Relaxed structures: Sr3Sc2O6

In Sr3Sc2O6, one Sr atom in 9 (8-fold site) was replaced by Na, K or Ba. All runs used one cell of 33 atoms, in which the atoms and the lattice relaxed.

Na substituting for Sr (8-fold site) in Sr3Sc2O6 (I4/mmm), 1 in 9, spin-polarized, relaxed in r2SCAN (VASP):
{"group": "Fmmm", "cell": {"a": 5.736, "b": 17.186, "c": 20.163}, "sites": [["Na", "4a", 0, 0, 0], ["O", "8i", 0, 0, 0.3005], ["O", "16j", 0.25, 0.25, 0.0804], ["O", "16m", 0, 0.17, 0.1979], ["O", "32p", 0.2479, 0.0841, 0.4152], ["Sc", "8i", 0, 0, 0.3981], ["Sc", "16m", 0, 0.1664, 0.1005], ["Sr", "8h", 0, 0.1649, 0.5], ["Sr", "8i", 0, 0, 0.1797], ["Sr", "16m", 0, 0.1674, 0.3176]]}

Na substituting for Sr (8-fold site) in Sr3Sc2O6 (I4/mmm), 1 in 9, spin-polarized, relaxed in PBEsol (Quantum ESPRESSO) (doubtful):
{"group": "Fmmm", "cell": {"a": 5.689, "b": 17.069, "c": 19.984}, "sites": [["Na", "4a", 0, 0, 0], ["O", "8i", 0, 0, 0.2999], ["O", "16j", 0.25, 0.25, 0.0801], ["O", "16m", 0, 0.1705, 0.1982], ["O", "32p", 0.2476, 0.0842, 0.4148], ["Sc", "8i", 0, 0, 0.3976], ["Sc", "16m", 0, 0.1665, 0.1007], ["Sr", "8h", 0, 0.1649, 0.5], ["Sr", "8i", 0, 0, 0.1795], ["Sr", "16m", 0, 0.1675, 0.3177]]}

K substituting for Sr (8-fold site) in Sr3Sc2O6 (I4/mmm), 1 in 9, spin-polarized, relaxed in r2SCAN (VASP):
{"group": "Fmmm", "cell": {"a": 5.752, "b": 17.234, "c": 20.384}, "sites": [["K", "4a", 0, 0, 0], ["O", "8i", 0, 0, 0.2987], ["O", "16j", 0.25, 0.25, 0.0795], ["O", "16m", 0, 0.1729, 0.1981], ["O", "32p", 0.2451, 0.0853, 0.4114], ["Sc", "8i", 0, 0, 0.3949], ["Sc", "16m", 0, 0.1673, 0.102], ["Sr", "8h", 0, 0.1655, 0.5], ["Sr", "8i", 0, 0, 0.1802], ["Sr", "16m", 0, 0.168, 0.3169]]}

K substituting for Sr (8-fold site) in Sr3Sc2O6 (I4/mmm), 1 in 9, spin-polarized, relaxed in PBEsol (Quantum ESPRESSO) (doubtful):
{"group": "Fmmm", "cell": {"a": 5.702, "b": 17.109, "c": 20.196}, "sites": [["K", "4a", 0, 0, 0], ["O", "8i", 0, 0, 0.2983], ["O", "16j", 0.25, 0.25, 0.0791], ["O", "16m", 0, 0.1736, 0.1983], ["O", "32p", 0.2451, 0.0853, 0.4112], ["Sc", "8i", 0, 0, 0.3945], ["Sc", "16m", 0, 0.1673, 0.102], ["Sr", "8h", 0, 0.1655, 0.5], ["Sr", "8i", 0, 0, 0.18], ["Sr", "16m", 0, 0.1682, 0.3169]]}

Ba substituting for Sr (8-fold site) in Sr3Sc2O6 (I4/mmm), 1 in 9, relaxed in r2SCAN (VASP):
{"group": "Fmmm", "cell": {"a": 5.774, "b": 17.321, "c": 20.311}, "sites": [["Ba", "4a", 0, 0, 0], ["O", "8i", 0, 0, 0.2992], ["O", "16j", 0.25, 0.25, 0.0812], ["O", "16m", 0, 0.1707, 0.1989], ["O", "32p", 0.247, 0.0845, 0.4133], ["Sc", "8i", 0, 0, 0.3952], ["Sc", "16m", 0, 0.1678, 0.1026], ["Sr", "8h", 0, 0.1676, 0.5], ["Sr", "8i", 0, 0, 0.1811], ["Sr", "16m", 0, 0.1679, 0.3183]]}

Ba substituting for Sr (8-fold site) in Sr3Sc2O6 (I4/mmm), 1 in 9, relaxed in PBEsol (Quantum ESPRESSO):
{"group": "Fmmm", "cell": {"a": 5.73, "b": 17.193, "c": 20.114}, "sites": [["Ba", "4a", 0, 0, 0], ["O", "8i", 0, 0, 0.2987], ["O", "16j", 0.25, 0.25, 0.0808], ["O", "16m", 0, 0.1714, 0.199], ["O", "32p", 0.2468, 0.0847, 0.413], ["Sc", "8i", 0, 0, 0.3948], ["Sc", "16m", 0, 0.1679, 0.1026], ["Sr", "8h", 0, 0.1677, 0.5], ["Sr", "8i", 0, 0, 0.1809], ["Sr", "16m", 0, 0.1682, 0.3184]]}
